Relaxed structures from a DFT study of HCO adsorbed on Ir(111) precovered with 7.8 O per nm²

They can include metastable forms and reference structures, such as a clean host or a free molecule. Learned potentials proposed many of the starting structures, and made any amorphous part.

A slab (CHIr96O9), relaxed in rev-vdW-DF2 with the first 64 atoms held:
107
Lattice="10.9144 0 0 -5.4572 9.4522 0 0 0 27.5" pbc="T T F"
Ir 1.364 0.788 6
Ir 4.093 0.788 6
Ir 6.822 0.788 6
Ir 9.55 0.788 6
Ir 0 3.151 6
Ir 2.729 3.151 6
Ir 5.457 3.151 6
Ir 8.186 3.151 6
Ir -1.364 5.514 6
Ir 1.364 5.514 6
Ir 4.093 5.514 6
Ir 6.822 5.514 6
Ir -2.729 7.877 6
Ir 0 7.877 6
Ir 2.729 7.877 6
Ir 5.457 7.877 6
Ir 0 0 8.228
Ir 2.729 0 8.228
Ir 5.457 0 8.228
Ir 8.186 0 8.228
Ir -1.364 2.363 8.228
Ir 1.364 2.363 8.228
Ir 4.093 2.363 8.228
Ir 6.822 2.363 8.228
Ir -2.729 4.726 8.228
Ir 0 4.726 8.228
Ir 2.729 4.726 8.228
Ir 5.457 4.726 8.228
Ir -4.093 7.089 8.228
Ir -1.364 7.089 8.228
Ir 1.364 7.089 8.228
Ir 4.093 7.089 8.228
Ir 0 1.575 10.456
Ir 2.729 1.575 10.456
Ir 5.457 1.575 10.456
Ir 8.186 1.575 10.456
Ir -1.364 3.938 10.456
Ir 1.364 3.938 10.456
Ir 4.093 3.938 10.456
Ir 6.822 3.938 10.456
Ir -2.729 6.301 10.456
Ir 0 6.301 10.456
Ir 2.729 6.301 10.456
Ir 5.457 6.301 10.456
Ir -4.093 8.665 10.456
Ir -1.364 8.665 10.456
Ir 1.364 8.665 10.456
Ir 4.093 8.665 10.456
Ir 1.364 0.788 12.684
Ir 4.093 0.788 12.684
Ir 6.822 0.788 12.684
Ir 9.55 0.788 12.684
Ir 0 3.151 12.684
Ir 2.729 3.151 12.684
Ir 5.457 3.151 12.684
Ir 8.186 3.151 12.684
Ir -1.364 5.514 12.684
Ir 1.364 5.514 12.684
Ir 4.093 5.514 12.684
Ir 6.822 5.514 12.684
Ir -2.729 7.877 12.684
Ir 0 7.877 12.684
Ir 2.729 7.877 12.684
Ir 5.457 7.877 12.684
Ir 5.478 0.009 14.9
Ir 8.178 0.004 14.925
Ir 10.899 0.006 14.922
Ir -1.35 2.348 14.893
Ir 1.371 2.387 14.886
Ir 4.084 2.352 14.897
Ir 6.808 2.373 14.9
Ir -2.709 4.716 14.885
Ir -0.01 4.739 14.925
Ir 5.465 4.724 14.925
Ir -4.096 7.106 14.9
Ir -1.364 7.071 14.912
Ir 1.368 7.091 14.867
Ir 4.091 7.067 14.921
Ir -2.715 9.434 14.894
Ir 2.732 4.729 14.957
Ir 2.735 1.562 17.056
Ir 8.152 1.563 17.113
Ir 4.085 3.902 17.129
Ir 6.822 3.926 17.127
Ir -2.709 6.307 17.125
Ir -3.984 8.674 17.145
Ir -1.353 8.665 17.074
Ir -0.008 1.526 17.169
Ir 5.414 1.608 17.209
Ir 1.409 3.926 17.164
Ir -1.369 3.961 17.182
Ir 5.451 6.237 17.169
Ir -0.067 6.3 17.212
Ir 2.758 6.291 17.198
Ir 1.336 8.744 17.217
Ir 4.037 8.749 17.156
O 5.462 7.894 18.344
O 0.02 3.128 18.43
O 8.153 3.072 18.45
O 1.481 0.797 18.466
O 1.373 5.5 18.452
O 6.871 5.52 18.453
O 2.731 7.91 18.466
O -0.073 7.954 18.477
C 5.049 2.208 19.046
O 4.424 3.288 19.206
H 5.349 1.66 19.962

A slab (CHIr96O9), relaxed in rev-vdW-DF2 with the first 64 atoms held:
107
Lattice="10.9144 0 0 -5.4572 9.4522 0 0 0 27.5" pbc="T T F"
Ir 1.364 0.788 6
Ir 4.093 0.788 6
Ir 6.822 0.788 6
Ir 9.55 0.788 6
Ir 0 3.151 6
Ir 2.729 3.151 6
Ir 5.457 3.151 6
Ir 8.186 3.151 6
Ir -1.364 5.514 6
Ir 1.364 5.514 6
Ir 4.093 5.514 6
Ir 6.822 5.514 6
Ir -2.729 7.877 6
Ir 0 7.877 6
Ir 2.729 7.877 6
Ir 5.457 7.877 6
Ir 0 0 8.228
Ir 2.729 0 8.228
Ir 5.457 0 8.228
Ir 8.186 0 8.228
Ir -1.364 2.363 8.228
Ir 1.364 2.363 8.228
Ir 4.093 2.363 8.228
Ir 6.822 2.363 8.228
Ir -2.729 4.726 8.228
Ir 0 4.726 8.228
Ir 2.729 4.726 8.228
Ir 5.457 4.726 8.228
Ir -4.093 7.089 8.228
Ir -1.364 7.089 8.228
Ir 1.364 7.089 8.228
Ir 4.093 7.089 8.228
Ir 0 1.575 10.456
Ir 2.729 1.575 10.456
Ir 5.457 1.575 10.456
Ir 8.186 1.575 10.456
Ir -1.364 3.938 10.456
Ir 1.364 3.938 10.456
Ir 4.093 3.938 10.456
Ir 6.822 3.938 10.456
Ir -2.729 6.301 10.456
Ir 0 6.301 10.456
Ir 2.729 6.301 10.456
Ir 5.457 6.301 10.456
Ir -4.093 8.665 10.456
Ir -1.364 8.665 10.456
Ir 1.364 8.665 10.456
Ir 4.093 8.665 10.456
Ir 1.364 0.788 12.684
Ir 4.093 0.788 12.684
Ir 6.822 0.788 12.684
Ir 9.55 0.788 12.684
Ir 0 3.151 12.684
Ir 2.729 3.151 12.684
Ir 5.457 3.151 12.684
Ir 8.186 3.151 12.684
Ir -1.364 5.514 12.684
Ir 1.364 5.514 12.684
Ir 4.093 5.514 12.684
Ir 6.822 5.514 12.684
Ir -2.729 7.877 12.684
Ir 0 7.877 12.684
Ir 2.729 7.877 12.684
Ir 5.457 7.877 12.684
Ir 0 0.002 14.921
Ir 2.756 0.015 14.926
Ir 8.166 0.006 14.91
Ir 9.55 2.338 14.921
Ir 1.368 2.36 14.865
Ir 4.086 2.362 14.93
Ir 6.82 2.375 14.899
Ir -2.706 4.723 14.895
Ir 0.021 4.737 14.91
Ir 2.717 4.729 14.928
Ir 5.44 4.708 14.885
Ir -1.379 7.086 14.903
Ir 1.383 7.078 14.883
Ir 4.115 7.082 14.89
Ir 6.814 7.099 14.92
Ir 0.004 9.449 14.91
Ir 8.171 1.597 17.118
Ir -1.35 3.937 17.081
Ir 6.856 3.937 17.057
Ir -2.677 6.199 17.144
Ir 0.012 6.282 17.122
Ir 1.376 8.672 17.132
Ir 4.104 8.696 17.111
Ir -0.053 1.557 17.204
Ir 2.781 1.565 17.204
Ir 5.524 1.599 17.229
Ir 4.127 3.892 17.16
Ir 1.346 3.999 17.213
Ir 2.713 6.303 17.178
Ir 5.504 6.332 17.168
Ir -4.186 8.673 17.151
Ir -1.289 8.709 17.171
O -2.732 7.866 18.333
O 4.128 5.507 18.419
O 2.792 7.956 18.443
O 1.356 0.768 18.463
O -0.095 3.17 18.467
O 2.75 3.155 18.466
O 6.875 5.408 18.466
O 0.028 7.827 18.462
C 6.267 1.619 19.055
O 7.515 1.619 19.201
H 5.652 1.636 19.977

A slab (CHIr96O9), relaxed in rev-vdW-DF2 with the first 64 atoms held:
107
Lattice="10.9144 0 0 -5.4572 9.4522 0 0 0 27.5" pbc="T T F"
Ir 1.364 0.788 6
Ir 4.093 0.788 6
Ir 6.822 0.788 6
Ir 9.55 0.788 6
Ir 0 3.151 6
Ir 2.729 3.151 6
Ir 5.457 3.151 6
Ir 8.186 3.151 6
Ir -1.364 5.514 6
Ir 1.364 5.514 6
Ir 4.093 5.514 6
Ir 6.822 5.514 6
Ir -2.729 7.877 6
Ir 0 7.877 6
Ir 2.729 7.877 6
Ir 5.457 7.877 6
Ir 0 0 8.228
Ir 2.729 0 8.228
Ir 5.457 0 8.228
Ir 8.186 0 8.228
Ir -1.364 2.363 8.228
Ir 1.364 2.363 8.228
Ir 4.093 2.363 8.228
Ir 6.822 2.363 8.228
Ir -2.729 4.726 8.228
Ir 0 4.726 8.228
Ir 2.729 4.726 8.228
Ir 5.457 4.726 8.228
Ir -4.093 7.089 8.228
Ir -1.364 7.089 8.228
Ir 1.364 7.089 8.228
Ir 4.093 7.089 8.228
Ir 0 1.575 10.456
Ir 2.729 1.575 10.456
Ir 5.457 1.575 10.456
Ir 8.186 1.575 10.456
Ir -1.364 3.938 10.456
Ir 1.364 3.938 10.456
Ir 4.093 3.938 10.456
Ir 6.822 3.938 10.456
Ir -2.729 6.301 10.456
Ir 0 6.301 10.456
Ir 2.729 6.301 10.456
Ir 5.457 6.301 10.456
Ir -4.093 8.665 10.456
Ir -1.364 8.665 10.456
Ir 1.364 8.665 10.456
Ir 4.093 8.665 10.456
Ir 1.364 0.788 12.684
Ir 4.093 0.788 12.684
Ir 6.822 0.788 12.684
Ir 9.55 0.788 12.684
Ir 0 3.151 12.684
Ir 2.729 3.151 12.684
Ir 5.457 3.151 12.684
Ir 8.186 3.151 12.684
Ir -1.364 5.514 12.684
Ir 1.364 5.514 12.684
Ir 4.093 5.514 12.684
Ir 6.822 5.514 12.684
Ir -2.729 7.877 12.684
Ir 0 7.877 12.684
Ir 2.729 7.877 12.684
Ir 5.457 7.877 12.684
Ir 5.474 0.01 14.901
Ir 8.18 0.003 14.92
Ir -1.346 2.369 14.912
Ir 1.371 2.389 14.879
Ir 4.088 2.353 14.895
Ir 6.811 2.376 14.901
Ir -2.726 4.726 14.859
Ir -0.015 4.731 14.923
Ir 2.752 4.732 14.924
Ir 5.472 4.723 14.925
Ir -4.081 7.102 14.922
Ir -1.367 7.074 14.929
Ir 1.353 7.083 14.899
Ir 4.094 7.07 14.922
Ir -2.72 9.431 14.898
Ir 5.438 9.444 14.898
Ir 0.041 1.588 17.096
Ir 2.714 1.59 17.051
Ir 8.187 1.566 17.089
Ir 1.393 3.909 17.1
Ir 4.093 3.897 17.124
Ir -1.359 8.711 17.098
Ir 4.057 8.744 17.148
Ir 5.424 1.607 17.207
Ir -1.318 3.855 17.212
Ir 6.834 3.914 17.151
Ir 5.436 6.242 17.154
Ir -2.738 6.339 17.21
Ir 2.784 6.254 17.177
Ir -3.988 8.695 17.174
Ir 1.365 8.761 17.186
Ir 0.028 6.301 17.251
O -1.386 5.465 18.449
O 2.737 7.902 18.447
O 5.461 7.907 18.356
O 1.405 0.873 18.467
O 8.181 3.036 18.467
O 1.446 5.387 18.473
O 6.782 5.49 18.466
O -0.039 8.01 18.457
C 5.042 2.216 19.038
O 4.413 3.294 19.195
H 5.34 1.667 19.955

A slab (CHIr96O9), relaxed in rev-vdW-DF2 with the first 64 atoms held:
107
Lattice="10.9144 0 0 -5.4572 9.4522 0 0 0 27.5" pbc="T T F"
Ir 1.364 0.788 6
Ir 4.093 0.788 6
Ir 6.822 0.788 6
Ir 9.55 0.788 6
Ir 0 3.151 6
Ir 2.729 3.151 6
Ir 5.457 3.151 6
Ir 8.186 3.151 6
Ir -1.364 5.514 6
Ir 1.364 5.514 6
Ir 4.093 5.514 6
Ir 6.822 5.514 6
Ir -2.729 7.877 6
Ir 0 7.877 6
Ir 2.729 7.877 6
Ir 5.457 7.877 6
Ir 0 0 8.228
Ir 2.729 0 8.228
Ir 5.457 0 8.228
Ir 8.186 0 8.228
Ir -1.364 2.363 8.228
Ir 1.364 2.363 8.228
Ir 4.093 2.363 8.228
Ir 6.822 2.363 8.228
Ir -2.729 4.726 8.228
Ir 0 4.726 8.228
Ir 2.729 4.726 8.228
Ir 5.457 4.726 8.228
Ir -4.093 7.089 8.228
Ir -1.364 7.089 8.228
Ir 1.364 7.089 8.228
Ir 4.093 7.089 8.228
Ir 0 1.575 10.456
Ir 2.729 1.575 10.456
Ir 5.457 1.575 10.456
Ir 8.186 1.575 10.456
Ir -1.364 3.938 10.456
Ir 1.364 3.938 10.456
Ir 4.093 3.938 10.456
Ir 6.822 3.938 10.456
Ir -2.729 6.301 10.456
Ir 0 6.301 10.456
Ir 2.729 6.301 10.456
Ir 5.457 6.301 10.456
Ir -4.093 8.665 10.456
Ir -1.364 8.665 10.456
Ir 1.364 8.665 10.456
Ir 4.093 8.665 10.456
Ir 1.364 0.788 12.684
Ir 4.093 0.788 12.684
Ir 6.822 0.788 12.684
Ir 9.55 0.788 12.684
Ir 0 3.151 12.684
Ir 2.729 3.151 12.684
Ir 5.457 3.151 12.684
Ir 8.186 3.151 12.684
Ir -1.364 5.514 12.684
Ir 1.364 5.514 12.684
Ir 4.093 5.514 12.684
Ir 6.822 5.514 12.684
Ir -2.729 7.877 12.684
Ir 0 7.877 12.684
Ir 2.729 7.877 12.684
Ir 5.457 7.877 12.684
Ir 2.74 0.019 14.9
Ir 8.181 0.016 14.897
Ir 1.351 2.35 14.897
Ir 6.827 2.35 14.901
Ir -1.354 2.369 14.91
Ir 4.088 2.366 14.917
Ir -2.731 4.744 14.895
Ir 0.004 4.705 14.915
Ir 2.734 4.742 14.897
Ir 5.462 4.699 14.915
Ir -4.083 7.087 14.922
Ir -1.354 7.095 14.866
Ir 1.367 7.073 14.911
Ir 4.099 7.106 14.897
Ir -0.002 9.439 14.917
Ir 5.46 9.429 14.919
Ir 8.143 1.551 17.149
Ir 1.365 3.94 17.126
Ir 6.822 3.922 17.096
Ir 0.036 6.284 17.112
Ir 5.503 6.284 17.105
Ir 1.302 8.636 17.112
Ir -1.31 8.665 17.134
Ir 5.473 1.522 17.193
Ir -0.013 1.615 17.156
Ir 2.786 1.58 17.163
Ir -1.303 3.921 17.176
Ir 4.157 3.9 17.183
Ir -2.741 6.281 17.192
Ir 2.688 6.276 17.173
Ir -4.114 8.582 17.178
Ir 4.109 8.621 17.177
O 1.378 0.756 18.387
O 9.537 0.779 18.439
O 2.72 3.176 18.448
O 8.119 3.162 18.447
O -1.296 5.533 18.444
O 4.174 5.528 18.43
O -2.649 7.9 18.449
O 2.643 7.884 18.446
C 5.516 1.49 19.254
H 6.228 2.235 19.687
O 4.862 0.758 19.941

A slab (CHIr96O9), relaxed in rev-vdW-DF2 with the first 64 atoms held:
107
Lattice="10.9144 0 0 -5.4572 9.4522 0 0 0 27.5" pbc="T T F"
Ir 1.364 0.788 6
Ir 4.093 0.788 6
Ir 6.822 0.788 6
Ir 9.55 0.788 6
Ir 0 3.151 6
Ir 2.729 3.151 6
Ir 5.457 3.151 6
Ir 8.186 3.151 6
Ir -1.364 5.514 6
Ir 1.364 5.514 6
Ir 4.093 5.514 6
Ir 6.822 5.514 6
Ir -2.729 7.877 6
Ir 0 7.877 6
Ir 2.729 7.877 6
Ir 5.457 7.877 6
Ir 0 0 8.228
Ir 2.729 0 8.228
Ir 5.457 0 8.228
Ir 8.186 0 8.228
Ir -1.364 2.363 8.228
Ir 1.364 2.363 8.228
Ir 4.093 2.363 8.228
Ir 6.822 2.363 8.228
Ir -2.729 4.726 8.228
Ir 0 4.726 8.228
Ir 2.729 4.726 8.228
Ir 5.457 4.726 8.228
Ir -4.093 7.089 8.228
Ir -1.364 7.089 8.228
Ir 1.364 7.089 8.228
Ir 4.093 7.089 8.228
Ir 0 1.575 10.456
Ir 2.729 1.575 10.456
Ir 5.457 1.575 10.456
Ir 8.186 1.575 10.456
Ir -1.364 3.938 10.456
Ir 1.364 3.938 10.456
Ir 4.093 3.938 10.456
Ir 6.822 3.938 10.456
Ir -2.729 6.301 10.456
Ir 0 6.301 10.456
Ir 2.729 6.301 10.456
Ir 5.457 6.301 10.456
Ir -4.093 8.665 10.456
Ir -1.364 8.665 10.456
Ir 1.364 8.665 10.456
Ir 4.093 8.665 10.456
Ir 1.364 0.788 12.684
Ir 4.093 0.788 12.684
Ir 6.822 0.788 12.684
Ir 9.55 0.788 12.684
Ir 0 3.151 12.684
Ir 2.729 3.151 12.684
Ir 5.457 3.151 12.684
Ir 8.186 3.151 12.684
Ir -1.364 5.514 12.684
Ir 1.364 5.514 12.684
Ir 4.093 5.514 12.684
Ir 6.822 5.514 12.684
Ir -2.729 7.877 12.684
Ir 0 7.877 12.684
Ir 2.729 7.877 12.684
Ir 5.457 7.877 12.684
Ir 5.463 0.004 14.896
Ir 10.911 0.004 14.91
Ir 1.369 2.337 14.912
Ir 4.099 2.359 14.943
Ir 6.836 2.372 14.924
Ir 9.539 2.369 14.923
Ir 0.004 4.725 14.857
Ir 2.729 4.718 14.913
Ir 5.457 4.727 14.865
Ir 8.186 4.705 14.917
Ir -1.377 7.083 14.891
Ir 1.369 7.092 14.935
Ir 4.117 7.102 14.929
Ir 6.827 7.073 14.924
Ir -2.729 9.436 14.864
Ir 2.732 9.451 14.867
Ir 5.419 1.502 17.143
Ir 2.73 1.572 17.1
Ir 1.382 3.931 17.101
Ir 2.645 6.215 17.15
Ir -2.707 6.333 17.148
Ir -0.001 6.319 17.097
Ir -4.047 8.673 17.141
Ir -1.401 8.662 17.142
Ir 0.056 1.537 17.163
Ir 8.2 1.608 17.211
Ir -1.369 3.922 17.202
Ir 4.034 3.918 17.172
Ir 6.876 3.916 17.211
Ir 5.49 6.345 17.202
Ir 1.274 8.64 17.174
Ir 4.171 8.667 17.188
O 5.407 3.1 18.401
O 0.105 3.158 18.438
O 4.06 5.515 18.434
O 2.712 7.835 18.365
O 6.779 0.753 18.456
O 9.612 0.783 18.475
O 6.86 5.548 18.469
O -1.294 5.581 18.452
C -2.739 9.053 18.768
O 2.739 0.877 19.065
H -2.732 8.356 19.625
